Relaxed crystal structures

LaBiMg17O20 (P21/m), relaxed in r2SCAN+U:
{"group": "P2_1/m", "cell": {"a": 4.176, "b": 4.176, "c": 46.321, "beta": 92.55}, "sites": [["La", "2e", 0.2057, 0.25, 0.4175], ["Bi", "2e", 0.2649, 0.25, 0.5262], ["Mg", "2e", 0.0111, 0.25, 0.0228], ["Mg", "2e", 0.0554, 0.25, 0.1141], ["Mg", "2e", 0.1001, 0.25, 0.2053], ["Mg", "2e", 0.1453, 0.25, 0.2967], ["Mg", "2e", 0.3105, 0.25, 0.6148], ["Mg", "2e", 0.3549, 0.25, 0.7038], ["Mg", "2e", 0.3999, 0.25, 0.7947], ["Mg", "2e", 0.4446, 0.25, 0.8859], ["Mg", "2e", 0.4889, 0.25, 0.9772], ["Mg", "2e", 0.5332, 0.25, 0.0684], ["Mg", "2e", 0.5777, 0.25, 0.1597], ["Mg", "2e", 0.6226, 0.25, 0.2509], ["Mg", "2e", 0.668, 0.25, 0.3425], ["Mg", "2e", 0.8319, 0.25, 0.6575], ["Mg", "2e", 0.8774, 0.25, 0.7491], ["Mg", "2e", 0.9223, 0.25, 0.8403], ["Mg", "2e", 0.9668, 0.25, 0.9316], ["O", "2e", 0.0332, 0.25, 0.0684], ["O", "2e", 0.0777, 0.25, 0.1597], ["O", "2e", 0.1226, 0.25, 0.2509], ["O", "2e", 0.1674, 0.25, 0.3411], ["O", "2e", 0.3316, 0.25, 0.6568], ["O", "2e", 0.3774, 0.25, 0.7491], ["O", "2e", 0.4223, 0.25, 0.8403], ["O", "2e", 0.4668, 0.25, 0.9316], ["O", "2e", 0.5111, 0.25, 0.0228], ["O", "2e", 0.5554, 0.25, 0.1141], ["O", "2e", 0.6001, 0.25, 0.2053], ["O", "2e", 0.6452, 0.25, 0.2966], ["O", "2e", 0.693, 0.25, 0.3921], ["O", "2e", 0.726, 0.25, 0.4563], ["O", "2e", 0.7739, 0.25, 0.5437], ["O", "2e", 0.8072, 0.25, 0.6079], ["O", "2e", 0.8547, 0.25, 0.7034], ["O", "2e", 0.8999, 0.25, 0.7947], ["O", "2e", 0.9446, 0.25, 0.8859], ["O", "2e", 0.9889, 0.25, 0.9772]]}

La2Mg17O20 (Cmcm), relaxed in r2SCAN+U:
{"group": "Cmcm", "cell": {"a": 4.174, "b": 94.581, "c": 4.181}, "sites": [["La", "4c", 0, 0.2045, 0.25], ["La", "4c", 0, 0.2631, 0.25], ["Mg", "4c", 0, 0.0112, 0.25], ["Mg", "4c", 0, 0.0558, 0.25], ["Mg", "4c", 0, 0.1004, 0.25], ["Mg", "4c", 0, 0.1451, 0.25], ["Mg", "4c", 0, 0.3112, 0.25], ["Mg", "4c", 0, 0.3551, 0.25], ["Mg", "4c", 0, 0.3996, 0.25], ["Mg", "4c", 0, 0.4442, 0.25], ["Mg", "4c", 0, 0.4888, 0.25], ["Mg", "4c", 0, 0.5335, 0.25], ["Mg", "4c", 0, 0.5781, 0.25], ["Mg", "4c", 0, 0.6227, 0.25], ["Mg", "4c", 0, 0.6671, 0.25], ["Mg", "4c", 0, 0.832, 0.25], ["Mg", "4c", 0, 0.8772, 0.25], ["Mg", "4c", 0, 0.9219, 0.25], ["Mg", "4c", 0, 0.9665, 0.25], ["O", "4c", 0, 0.0335, 0.25], ["O", "4c", 0, 0.0781, 0.25], ["O", "4c", 0, 0.1227, 0.25], ["O", "4c", 0, 0.1668, 0.25], ["O", "4c", 0, 0.332, 0.25], ["O", "4c", 0, 0.3773, 0.25], ["O", "4c", 0, 0.4219, 0.25], ["O", "4c", 0, 0.4665, 0.25], ["O", "4c", 0, 0.5112, 0.25], ["O", "4c", 0, 0.5558, 0.25], ["O", "4c", 0, 0.6004, 0.25], ["O", "4c", 0, 0.645, 0.25], ["O", "4c", 0, 0.6938, 0.25], ["O", "4c", 0, 0.7466, 0.25], ["O", "4c", 0, 0.7788, 0.25], ["O", "4c", 0, 0.8093, 0.25], ["O", "4c", 0, 0.8549, 0.25], ["O", "4c", 0, 0.8996, 0.25], ["O", "4c", 0, 0.9442, 0.25], ["O", "4c", 0, 0.9888, 0.25]]}

La2Mg12O15 (P-4m2), relaxed in r2SCAN+U:
{"group": "P-4m2", "cell": {"a": 4.152, "c": 18.755}, "sites": [["O", "1a", 0, 0, 0], ["La", "2g", 0, 0.5, 0.085], ["O", "2e", 0, 0, 0.1552], ["O", "2f", 0.5, 0.5, 0.14], ["Mg", "2g", 0.5, 0, 0.1651], ["Mg", "2e", 0, 0, 0.2704], ["Mg", "2f", 0.5, 0.5, 0.2757], ["O", "2g", 0, 0.5, 0.2768], ["O", "2g", 0.5, 0, 0.2702], ["O", "2e", 0, 0, 0.3868], ["O", "2f", 0.5, 0.5, 0.387], ["Mg", "2g", 0, 0.5, 0.3864], ["Mg", "2g", 0.5, 0, 0.3878], ["Mg", "1d", 0, 0, 0.5], ["Mg", "1c", 0.5, 0.5, 0.5], ["O", "2g", 0, 0.5, 0.5001]]}

La2Mg36O39 (P-4m2), relaxed in r2SCAN+U:
{"group": "P-4m2", "cell": {"a": 4.185, "c": 43.904}, "sites": [["O", "1a", 0, 0, 0], ["La", "2g", 0, 0.5, 0.0364], ["O", "2e", 0, 0, 0.0657], ["O", "2f", 0.5, 0.5, 0.0594], ["Mg", "2g", 0.5, 0, 0.0697], ["Mg", "2e", 0, 0, 0.1146], ["Mg", "2f", 0.5, 0.5, 0.1165], ["O", "2g", 0, 0.5, 0.1169], ["O", "2g", 0.5, 0, 0.1145], ["O", "2e", 0, 0, 0.1638], ["O", "2f", 0.5, 0.5, 0.1639], ["Mg", "2g", 0, 0.5, 0.1637], ["Mg", "2g", 0.5, 0, 0.1641], ["Mg", "2e", 0, 0, 0.2118], ["Mg", "2f", 0.5, 0.5, 0.2119], ["O", "2g", 0, 0.5, 0.2119], ["O", "2g", 0.5, 0, 0.2119], ["O", "2e", 0, 0, 0.2599], ["O", "2f", 0.5, 0.5, 0.2599], ["Mg", "2g", 0, 0.5, 0.2599], ["Mg", "2g", 0.5, 0, 0.2599], ["Mg", "2e", 0, 0, 0.3079], ["Mg", "2f", 0.5, 0.5, 0.3079], ["O", "2g", 0, 0.5, 0.3079], ["O", "2g", 0.5, 0, 0.3079], ["O", "2e", 0, 0, 0.3559], ["O", "2f", 0.5, 0.5, 0.3559], ["Mg", "2g", 0, 0.5, 0.3559], ["Mg", "2g", 0.5, 0, 0.3559], ["Mg", "2e", 0, 0, 0.404], ["Mg", "2f", 0.5, 0.5, 0.404], ["O", "2g", 0, 0.5, 0.404], ["O", "2g", 0.5, 0, 0.404], ["O", "2e", 0, 0, 0.452], ["O", "2f", 0.5, 0.5, 0.452], ["Mg", "2g", 0, 0.5, 0.452], ["Mg", "2g", 0.5, 0, 0.452], ["Mg", "1d", 0, 0, 0.5], ["Mg", "1c", 0.5, 0.5, 0.5], ["O", "2g", 0, 0.5, 0.5]]}

Bi2Mg6O9 (P-1), relaxed in r2SCAN:
{"group": "P-1", "cell": {"a": 4.201, "b": 4.187, "c": 22.486, "alpha": 90.79, "beta": 86.11, "gamma": 90.14}, "sites": [["Bi", "2i", 0.2546, 0.2514, 0.049], ["Bi", "2i", 0.8061, 0.6812, 0.1689], ["O", "2i", 0.5717, 0.2482, -0.0319], ["O", "2i", 0.4995, 0.2663, 0.1255], ["O", "2i", 0.8544, 0.239, 0.2163], ["O", "2i", 0.3584, 0.7272, 0.2158], ["Mg", "2i", 0.3379, 0.2172, 0.2194], ["Mg", "2i", 0.817, 0.2374, 0.312], ["Mg", "2i", 0.3187, 0.7348, 0.3124], ["O", "2i", 0.3183, 0.2349, 0.3099], ["O", "2i", 0.8185, 0.7378, 0.3137], ["O", "2i", 0.7838, 0.2436, 0.4061], ["O", "2i", 0.2843, 0.7428, 0.4061], ["Mg", "2i", 0.2837, 0.2428, 0.4064], ["Mg", "2i", 0.7844, 0.7435, 0.4059], ["Mg", "2i", 0.7499, 0.2502, 0.5], ["O", "2i", 0.2499, 0.2498, 0.4999]]}

Bi2Mg6O9 (P-1), relaxed in r2SCAN+U:
{"group": "P-1", "cell": {"a": 4.201, "b": 4.187, "c": 22.484, "alpha": 90.79, "beta": 86.11, "gamma": 90.14}, "sites": [["Bi", "2i", 0.2546, 0.2514, 0.049], ["Bi", "2i", 0.8062, 0.6811, 0.1689], ["O", "2i", 0.5719, 0.2482, -0.0318], ["O", "2i", 0.4995, 0.2664, 0.1255], ["O", "2i", 0.8544, 0.2388, 0.2163], ["O", "2i", 0.3584, 0.7271, 0.2158], ["Mg", "2i", 0.3379, 0.217, 0.2194], ["Mg", "2i", 0.8169, 0.2373, 0.312], ["Mg", "2i", 0.3187, 0.7347, 0.3124], ["O", "2i", 0.3183, 0.2348, 0.3099], ["O", "2i", 0.8185, 0.7377, 0.3137], ["O", "2i", 0.7838, 0.2435, 0.4061], ["O", "2i", 0.2843, 0.7427, 0.4061], ["Mg", "2i", 0.2837, 0.2427, 0.4064], ["Mg", "2i", 0.7844, 0.7435, 0.4059], ["Mg", "2i", 0.7499, 0.2502, 0.5], ["O", "2i", 0.2499, 0.2498, 0.4999]]}

Bi2Mg8O11 (P-1), relaxed in r2SCAN+U:
{"group": "P-1", "cell": {"a": 4.202, "b": 4.192, "c": 26.672, "alpha": 90.68, "beta": 86.71, "gamma": 90.11}, "sites": [["Bi", "2i", 0.2576, 0.251, 0.0413], ["Bi", "2i", 0.8162, 0.6782, 0.1422], ["O", "2i", 0.571, 0.2485, -0.0267], ["O", "2i", 0.5072, 0.265, 0.1056], ["O", "2i", 0.8673, 0.2361, 0.1821], ["O", "2i", 0.3712, 0.7243, 0.1817], ["Mg", "2i", 0.3509, 0.214, 0.1847], ["Mg", "2i", 0.8352, 0.2334, 0.2627], ["Mg", "2i", 0.3369, 0.7308, 0.263], ["O", "2i", 0.3364, 0.2309, 0.2609], ["O", "2i", 0.8368, 0.7338, 0.2641], ["O", "2i", 0.8073, 0.2386, 0.3419], ["O", "2i", 0.3078, 0.7378, 0.3419], ["Mg", "2i", 0.3072, 0.2378, 0.3421], ["Mg", "2i", 0.8079, 0.7386, 0.3417], ["Mg", "2i", 0.7787, 0.2442, 0.4209], ["Mg", "2i", 0.2788, 0.744, 0.421], ["O", "2i", 0.2787, 0.244, 0.4209], ["O", "2i", 0.7788, 0.7442, 0.421], ["O", "2i", 0.75, 0.2501, 0.5], ["Mg", "2i", 0.25, 0.2499, 0.5]]}

Bi2Mg8O11 (P-1), relaxed in HSE06:
{"group": "P-1", "cell": {"a": 4.204, "b": 4.195, "c": 26.71, "alpha": 90.87, "beta": 86.74, "gamma": 90.1}, "sites": [["Bi", "2i", 0.2625, 0.2517, 0.041], ["Bi", "2i", 0.8114, 0.6623, 0.1428], ["O", "2i", 0.578, 0.248, -0.0256], ["O", "2i", 0.5091, 0.2672, 0.1052], ["O", "2i", 0.8658, 0.232, 0.1825], ["O", "2i", 0.3727, 0.7173, 0.182], ["Mg", "2i", 0.3484, 0.205, 0.1856], ["Mg", "2i", 0.834, 0.2288, 0.2634], ["Mg", "2i", 0.3362, 0.7256, 0.2637], ["O", "2i", 0.3353, 0.2257, 0.2614], ["O", "2i", 0.8361, 0.7293, 0.2649], ["O", "2i", 0.8067, 0.2354, 0.3424], ["O", "2i", 0.3073, 0.7345, 0.3424], ["Mg", "2i", 0.3066, 0.2345, 0.3426], ["Mg", "2i", 0.8073, 0.7354, 0.3421], ["Mg", "2i", 0.7784, 0.2426, 0.4212], ["Mg", "2i", 0.2786, 0.7423, 0.4212], ["O", "2i", 0.2784, 0.2423, 0.4211], ["O", "2i", 0.7785, 0.7426, 0.4212], ["O", "2i", 0.75, 0.2501, 0.5], ["Mg", "2i", 0.2499, 0.2499, 0.5]]}

LaBiMg6O9 (P21/m), relaxed in r2SCAN:
{"group": "P2_1/m", "cell": {"a": 4.219, "b": 4.226, "c": 22.512, "beta": 93.1}, "sites": [["La", "2e", 0.1822, 0.25, 0.1738], ["Bi", "2e", 0.2577, 0.25, 0.9521], ["Mg", "2e", 0.2235, 0.25, 0.4064], ["Mg", "2e", 0.2773, 0.25, 0.5929], ["Mg", "2e", 0.3288, 0.25, 0.777], ["Mg", "2e", 0.6977, 0.25, 0.3135], ["Mg", "2e", 0.7502, 0.25, 0.5], ["Mg", "2e", 0.8051, 0.25, 0.6867], ["O", "2e", 0.198, 0.25, 0.3144], ["O", "2e", 0.2502, 0.25, 0.5], ["O", "2e", 0.3061, 0.25, 0.6881], ["O", "2e", 0.49, 0.25, 0.8751], ["O", "2e", 0.5696, 0.25, 0.0327], ["O", "2e", 0.6763, 0.25, 0.2174], ["O", "2e", 0.7236, 0.25, 0.4067], ["O", "2e", 0.7774, 0.25, 0.5933], ["O", "2e", 0.8413, 0.25, 0.7813]]}

BiMg6ScO9 (P21/m), relaxed in r2SCAN+U:
{"group": "P2_1/m", "cell": {"a": 4.167, "b": 4.2, "c": 22.862, "beta": 91.69}, "sites": [["Bi", "2e", 0.1905, 0.25, 0.448], ["Mg", "2e", 0.2203, 0.25, 0.8155], ["Mg", "2e", 0.25, 0.25, 0], ["Mg", "2e", 0.2798, 0.25, 0.1845], ["Mg", "2e", 0.706, 0.25, 0.7265], ["Mg", "2e", 0.7352, 0.25, 0.908], ["Mg", "2e", 0.765, 0.25, 0.0926], ["Sc", "2e", 0.7982, 0.25, 0.2982], ["O", "2e", 0.2055, 0.25, 0.7224], ["O", "2e", 0.2351, 0.25, 0.9077], ["O", "2e", 0.2649, 0.25, 0.0923], ["O", "2e", 0.295, 0.25, 0.278], ["O", "2e", 0.7202, 0.25, 0.815], ["O", "2e", 0.75, 0.25, 0], ["O", "2e", 0.7799, 0.25, 0.1844], ["O", "2e", 0.8224, 0.25, 0.3808], ["O", "2e", 0.8267, 0.25, 0.5138]]}

Bi2Mg7O10 (P21), relaxed in r2SCAN+U:
{"group": "P2_1", "cell": {"a": 4.201, "b": 4.19, "c": 24.535, "beta": 91.35}, "sites": [["Bi", "2a", 0.2786, 0.23, 0.0448], ["Bi", "2a", 0.8883, 0.6502, 0.1544], ["O", "2a", 0.5567, 0.2325, -0.0291], ["O", "2a", 0.5609, 0.2396, 0.1147], ["O", "2a", 0.9601, 0.2051, 0.1977], ["O", "2a", 0.4637, 0.6935, 0.1973], ["Mg", "2a", 0.4451, 0.1831, 0.2006], ["Mg", "2a", 0.9693, 0.1966, 0.2852], ["Mg", "2a", 0.4712, 0.694, 0.2856], ["O", "2a", 0.4696, 0.1942, 0.2833], ["O", "2a", 0.9717, 0.6969, 0.2868], ["O", "2a", 0.9821, 0.1959, 0.3713], ["O", "2a", 0.4826, 0.6952, 0.3713], ["Mg", "2a", 0.4821, 0.1951, 0.3715], ["Mg", "2a", 0.9826, 0.6959, 0.371], ["Mg", "2a", 0.994, 0.1957, 0.4571], ["Mg", "2a", 0.4942, 0.6954, 0.4571], ["O", "2a", 0.494, 0.1954, 0.4571], ["O", "2a", 0.9942, 0.6957, 0.4571]]}

LaBiMg6O9 (P-1), relaxed in r2SCAN:
{"group": "P-1", "cell": {"a": 4.131, "b": 4.215, "c": 23.103, "alpha": 89.75, "beta": 84.01, "gamma": 90.17}, "sites": [["La", "2i", 0.2317, 0.2532, 0.0528], ["Bi", "2i", 0.8679, 0.6935, 0.1727], ["O", "2i", 0.75, 0.2488, -0.0092], ["O", "2i", 0.5872, 0.3377, 0.1248], ["O", "2i", 0.9119, 0.2707, 0.221], ["O", "2i", 0.4178, 0.7547, 0.2207], ["Mg", "2i", 0.3969, 0.2394, 0.2251], ["Mg", "2i", 0.8561, 0.2564, 0.316], ["Mg", "2i", 0.3583, 0.7526, 0.316], ["O", "2i", 0.358, 0.253, 0.3132], ["O", "2i", 0.8573, 0.7565, 0.318], ["O", "2i", 0.8034, 0.2529, 0.408], ["O", "2i", 0.304, 0.7518, 0.4081], ["Mg", "2i", 0.3031, 0.2518, 0.4084], ["Mg", "2i", 0.8041, 0.7529, 0.4078], ["Mg", "2i", 0.7498, 0.2503, 0.5], ["O", "2i", 0.2499, 0.2497, 0.4999]]}

YBi3Mg10O16 (P1), relaxed in r2SCAN:
{"group": "P1", "cell": {"a": 4.185, "b": 4.186, "c": 20.62, "alpha": 88.22, "beta": 94.04, "gamma": 90.05}, "sites": [["Y", "1a", 0.417, 0.3754, 0.0473], ["Bi", "1a", 0.8681, 0.7535, 0.1937], ["Bi", "1a", 0.8295, 0.8389, 0.9452], ["Bi", "1a", 0.1981, 0.2738, 0.8144], ["O", "1a", 0.9063, 0.4154, 1.0056], ["O", "1a", 0.4364, 0.8855, 0.0057], ["O", "1a", 0.4881, 0.397, 0.1469], ["O", "1a", 0.5708, 0.6199, 0.8674], ["O", "1a", -0.0528, 0.3153, 0.2467], ["O", "1a", 0.4563, 0.8063, 0.2467], ["Mg", "1a", 0.434, 0.2919, 0.2489], ["Mg", "1a", -0.0177, 0.2919, 0.3507], ["Mg", "1a", 0.4848, 0.7895, 0.3506], ["O", "1a", 0.4821, 0.2901, 0.3489], ["O", "1a", -0.0138, 0.7917, 0.3538], ["O", "1a", 0.0194, 0.2754, 0.4545], ["O", "1a", 0.5202, 0.7749, 0.4545], ["Mg", "1a", 0.519, 0.275, 0.4534], ["Mg", "1a", 0.0198, 0.7756, 0.4532], ["Mg", "1a", 0.0548, 0.2595, 0.5563], ["Mg", "1a", 0.5552, 0.7598, 0.5556], ["O", "1a", 0.555, 0.2596, 0.557], ["O", "1a", 0.0557, 0.7593, 0.5572], ["O", "1a", 0.0895, 0.2432, 0.6583], ["O", "1a", 0.5925, 0.7442, 0.6621], ["Mg", "1a", 0.5899, 0.2451, 0.6585], ["Mg", "1a", 0.0917, 0.7435, 0.6585], ["Mg", "1a", 0.6375, 0.7404, 0.76], ["O", "1a", 0.127, 0.722, 0.7645], ["O", "1a", 0.6214, 0.2276, 0.7645]]}

YBiMg6O9 (P21/m), relaxed in r2SCAN+U:
{"group": "P2_1/m", "cell": {"a": 4.228, "b": 4.187, "c": 22.185, "beta": 92.25}, "sites": [["Y", "2e", 0.2141, 0.25, 0.184], ["Bi", "2e", 0.2647, 0.25, 0.9505], ["Mg", "2e", 0.2314, 0.25, 0.4049], ["Mg", "2e", 0.2706, 0.25, 0.5946], ["Mg", "2e", 0.3111, 0.25, 0.7825], ["Mg", "2e", 0.7141, 0.25, 0.3106], ["Mg", "2e", 0.7506, 0.25, 0.5], ["Mg", "2e", 0.7921, 0.25, 0.6891], ["O", "2e", 0.2144, 0.25, 0.3101], ["O", "2e", 0.2505, 0.25, 0.5], ["O", "2e", 0.2934, 0.25, 0.6901], ["O", "2e", 0.5234, 0.25, 0.8743], ["O", "2e", 0.5628, 0.25, 0.0331], ["O", "2e", 0.7052, 0.25, 0.214], ["O", "2e", 0.7315, 0.25, 0.4052], ["O", "2e", 0.7706, 0.25, 0.5946], ["O", "2e", 0.8284, 0.25, 0.7813]]}

BiMg16ScO19 (P21/m), relaxed in r2SCAN+U:
{"group": "P2_1/m", "cell": {"a": 4.188, "b": 4.203, "c": 43.845, "beta": 90.89}, "sites": [["Bi", "2e", 0.1934, 0.25, 0.4729], ["Sc", "2e", 0.8145, 0.25, 0.3949], ["O", "2e", 0.3129, 0.25, 0.3847], ["O", "2e", 0.8326, 0.25, 0.438], ["O", "2e", 0.8273, 0.25, 0.5073], ["Mg", "2e", 0.6877, 0.25, 0.6175], ["O", "2e", 0.1875, 0.25, 0.6156], ["Mg", "2e", 0.75, 0.25, 0], ["O", "2e", 0.25, 0.25, 0], ["Mg", "2e", 0.2579, 0.25, 0.048], ["O", "2e", 0.7579, 0.25, 0.048], ["Mg", "2e", 0.7657, 0.25, 0.096], ["O", "2e", 0.2657, 0.25, 0.096], ["Mg", "2e", 0.2736, 0.25, 0.1441], ["O", "2e", 0.7736, 0.25, 0.1441], ["Mg", "2e", 0.7814, 0.25, 0.1921], ["O", "2e", 0.2814, 0.25, 0.1921], ["Mg", "2e", 0.2892, 0.25, 0.2401], ["O", "2e", 0.7892, 0.25, 0.2401], ["Mg", "2e", 0.7971, 0.25, 0.2883], ["O", "2e", 0.2971, 0.25, 0.2881], ["Mg", "2e", 0.305, 0.25, 0.3361], ["O", "2e", 0.805, 0.25, 0.3361], ["Mg", "2e", 0.2421, 0.25, 0.952], ["O", "2e", 0.7421, 0.25, 0.952], ["Mg", "2e", 0.7343, 0.25, 0.904], ["O", "2e", 0.2343, 0.25, 0.904], ["Mg", "2e", 0.2265, 0.25, 0.8559], ["O", "2e", 0.7264, 0.25, 0.8559], ["Mg", "2e", 0.7186, 0.25, 0.8079], ["O", "2e", 0.2186, 0.25, 0.8079], ["Mg", "2e", 0.2108, 0.25, 0.7599], ["O", "2e", 0.7108, 0.25, 0.7599], ["Mg", "2e", 0.703, 0.25, 0.712], ["O", "2e", 0.2029, 0.25, 0.7119], ["Mg", "2e", 0.1951, 0.25, 0.6639], ["O", "2e", 0.6951, 0.25, 0.6637]]}

LaBiMg17O20 (P21/m), relaxed in r2SCAN+U:
{"group": "P2_1/m", "cell": {"a": 4.209, "b": 4.211, "c": 45.686, "beta": 91.18}, "sites": [["Bi", "2e", 0.2753, 0.25, 0.0237], ["La", "2e", 0.881, 0.75, 0.0858], ["O", "2e", 0.4469, 0.75, 0.0163], ["O", "2e", 0.5351, 0.25, 0.0618], ["O", "2e", 0.4044, 0.75, 0.1076], ["O", "2e", 0.9217, 0.25, 0.1083], ["Mg", "2e", 0.4116, 0.25, 0.1105], ["Mg", "2e", 0.9238, 0.25, 0.155], ["Mg", "2e", 0.4213, 0.75, 0.1551], ["O", "2e", 0.4242, 0.25, 0.1543], ["O", "2e", 0.9214, 0.75, 0.1557], ["O", "2e", 0.9333, 0.25, 0.2011], ["O", "2e", 0.4325, 0.75, 0.2011], ["Mg", "2e", 0.4334, 0.25, 0.2013], ["Mg", "2e", 0.9325, 0.75, 0.2009], ["Mg", "2e", 0.9434, 0.25, 0.2471], ["Mg", "2e", 0.4431, 0.75, 0.2471], ["O", "2e", 0.4433, 0.25, 0.2471], ["O", "2e", 0.9431, 0.75, 0.2471], ["O", "2e", 0.9536, 0.25, 0.2931], ["O", "2e", 0.4535, 0.75, 0.2931], ["Mg", "2e", 0.4536, 0.25, 0.2931], ["Mg", "2e", 0.9535, 0.75, 0.2931], ["Mg", "2e", 0.9639, 0.25, 0.339], ["Mg", "2e", 0.4639, 0.75, 0.339], ["O", "2e", 0.4639, 0.25, 0.339], ["O", "2e", 0.9639, 0.75, 0.339], ["O", "2e", 0.9742, 0.25, 0.385], ["O", "2e", 0.4742, 0.75, 0.385], ["Mg", "2e", 0.4742, 0.25, 0.385], ["Mg", "2e", 0.9742, 0.75, 0.385], ["Mg", "2e", 0.9845, 0.25, 0.431], ["Mg", "2e", 0.4845, 0.75, 0.431], ["O", "2e", 0.4845, 0.25, 0.431], ["O", "2e", 0.9845, 0.75, 0.431], ["O", "2e", 0.9948, 0.25, 0.477], ["O", "2e", 0.4948, 0.75, 0.477], ["Mg", "2e", 0.4948, 0.25, 0.477], ["Mg", "2e", 0.9948, 0.75, 0.477]]}

Bi2Mg8O11 (Aem2), relaxed in r2SCAN+U:
{"group": "Aem2", "cell": {"a": 26.719, "b": 5.922, "c": 5.945}, "sites": [["Bi", "4c", 0.357, 0.25, 0], ["Bi", "4c", 0.4562, 0.25, 0.4202], ["O", "4b", 0.5, 0, 0.0916], ["O", "4c", 0.3958, 0.25, 0.6519], ["O", "8d", 0.3172, 0.0036, 0.8144], ["Mg", "4c", 0.3143, 0.25, 0.5472], ["Mg", "8d", 0.2364, 0.0011, 0.8104], ["O", "4c", 0.235, 0.25, 0.0618], ["O", "4c", 0.2384, 0.25, 0.5597], ["Mg", "4c", 0.1574, 0.25, 0.5603], ["Mg", "4c", 0.1578, 0.25, 0.0609], ["O", "8d", 0.1576, 0.0003, 0.8107], ["Mg", "8d", 0.0788, 0.0001, 0.8106], ["O", "4c", 0.0788, 0.25, 0.5606], ["O", "4c", 0.0787, 0.25, 0.0607], ["O", "4a", 0, 0, 0.3106], ["Mg", "4c", 0, 0.25, 0.5606]]}

Bi2Mg8O11 (P21), relaxed in r2SCAN+U:
{"group": "P2_1", "cell": {"a": 4.202, "b": 4.191, "c": 26.673, "beta": 93.28}, "sites": [["Bi", "2a", 0.7424, 0.23, 0.0413], ["Bi", "2a", 0.1842, 0.6497, 0.1422], ["O", "2a", 0.4292, 0.2325, -0.0268], ["O", "2a", 0.493, 0.2396, 0.1056], ["O", "2a", 0.1328, 0.2048, 0.1821], ["O", "2a", 0.6291, 0.6932, 0.1817], ["Mg", "2a", 0.6492, 0.1826, 0.1847], ["Mg", "2a", 0.165, 0.1961, 0.2627], ["Mg", "2a", 0.6633, 0.6936, 0.263], ["O", "2a", 0.6637, 0.1938, 0.2609], ["O", "2a", 0.1633, 0.6965, 0.2641], ["O", "2a", 0.1928, 0.1954, 0.3419], ["O", "2a", 0.6923, 0.6947, 0.3419], ["Mg", "2a", 0.6929, 0.1947, 0.3421], ["Mg", "2a", 0.1922, 0.6954, 0.3417], ["Mg", "2a", 0.2213, 0.1951, 0.421], ["Mg", "2a", 0.7212, 0.695, 0.421], ["O", "2a", 0.7213, 0.195, 0.4209], ["O", "2a", 0.2212, 0.6952, 0.421], ["O", "2a", 0.25, 0.1951, 0.5], ["Mg", "2a", 0.75, 0.1951, 0.5]]}

Bi2Mg8O11 (P2), relaxed in r2SCAN+U:
{"group": "P2", "cell": {"a": 4.202, "b": 4.22, "c": 40.515, "beta": 89.81}, "sites": [["O", "1a", 0, 0.3193, 0], ["Bi", "2e", 0.2951, 0.3196, 0.0408], ["O", "2e", 0.1657, 0.8192, 0.0533], ["O", "2e", 0.9961, 0.3196, 0.0844], ["Bi", "2e", 0.8496, 0.821, 0.0955], ["O", "2e", 0.1244, 0.8105, 0.1377], ["Bi", "2e", 0.4473, 0.4091, 0.162], ["O", "2e", 0.512, 0.8494, 0.188], ["O", "2e", 1.0151, 0.3614, 0.1877], ["Mg", "2e", 0.9967, 0.874, 0.1895], ["Mg", "2e", 0.5072, 0.8589, 0.2408], ["Mg", "2e", 1.0089, 0.3617, 0.2409], ["O", "2e", 0.5092, 0.3585, 0.2416], ["O", "2e", 1.0078, 0.8613, 0.2396], ["O", "2e", 0.5065, 0.8596, 0.2926], ["O", "2e", 1.0069, 0.3604, 0.2927], ["Mg", "2e", 0.5069, 0.3596, 0.2925], ["Mg", "2e", 1.0064, 0.8604, 0.2928], ["Mg", "2e", 0.5049, 0.8599, 0.3445], ["Mg", "2e", 1.0051, 0.3601, 0.3445], ["O", "2e", 0.5051, 0.3599, 0.3445], ["O", "2e", 1.0049, 0.8601, 0.3445], ["O", "2e", 0.5033, 0.86, 0.3963], ["O", "2e", 1.0033, 0.36, 0.3963], ["Mg", "2e", 0.5033, 0.36, 0.3963], ["Mg", "2e", 1.0033, 0.86, 0.3963], ["Mg", "2e", 0.5017, 0.86, 0.4482], ["Mg", "2e", 1.0017, 0.36, 0.4482], ["O", "2e", 0.5017, 0.36, 0.4482], ["O", "2e", 1.0017, 0.86, 0.4482], ["O", "1d", 0.5, 0.86, 0.5], ["O", "1b", 0, 0.36, 0.5], ["Mg", "1d", 0.5, 0.36, 0.5], ["Mg", "1b", 0, 0.86, 0.5]]}

Bi2Mg8O11 (C2), relaxed in r2SCAN+U:
{"group": "C2", "cell": {"a": 5.948, "b": 5.959, "c": 40.07, "beta": 89.57}, "sites": [["O", "2a", 0, -0.0658, 0], ["Bi", "4c", 0.1844, 0.1186, 0.0353], ["O", "4c", 0.8612, 0.2991, 0.0462], ["O", "4c", 0.0451, -0.0148, 0.0816], ["Bi", "4c", 0.7105, 0.1527, 0.0909], ["O", "4c", 0.8485, 0.2835, 0.1337], ["Bi", "4c", 0.2117, 0.2413, 0.1581], ["O", "4c", 1.0221, 0.4958, 0.1844], ["O", "4c", 1.0178, 0.0035, 0.1841], ["Mg", "4c", 0.7523, 0.2497, 0.186], ["Mg", "4c", 1.0133, 0.4988, 0.2378], ["Mg", "4c", 1.0128, 0.0011, 0.238], ["O", "4c", 0.2645, 0.2497, 0.2386], ["O", "4c", 0.7624, 0.2504, 0.2366], ["O", "4c", 1.0107, 0.4997, 0.2903], ["O", "4c", 1.0106, 0.0003, 0.2903], ["Mg", "4c", 0.261, 0.2499, 0.2902], ["Mg", "4c", 0.7603, 0.2501, 0.2904], ["Mg", "4c", 1.008, 0.4999, 0.3427], ["Mg", "4c", 1.008, 0.0001, 0.3427], ["O", "4c", 0.2581, 0.25, 0.3427], ["O", "4c", 0.7579, 0.25, 0.3427], ["O", "4c", 1.0053, 0.5, 0.3951], ["O", "4c", 1.0053, 0, 0.3951], ["Mg", "4c", 0.2553, 0.25, 0.3951], ["Mg", "4c", 0.7553, 0.25, 0.3952], ["Mg", "4c", 1.0027, 0.5, 0.4476], ["Mg", "4c", 1.0027, 0, 0.4476], ["O", "4c", 0.2527, 0.25, 0.4476], ["O", "4c", 0.7526, 0.25, 0.4476], ["O", "2b", 0, 0.5, 0.5], ["O", "2b", 0, 0, 0.5], ["Mg", "4c", 0.25, 0.25, 0.5]]}
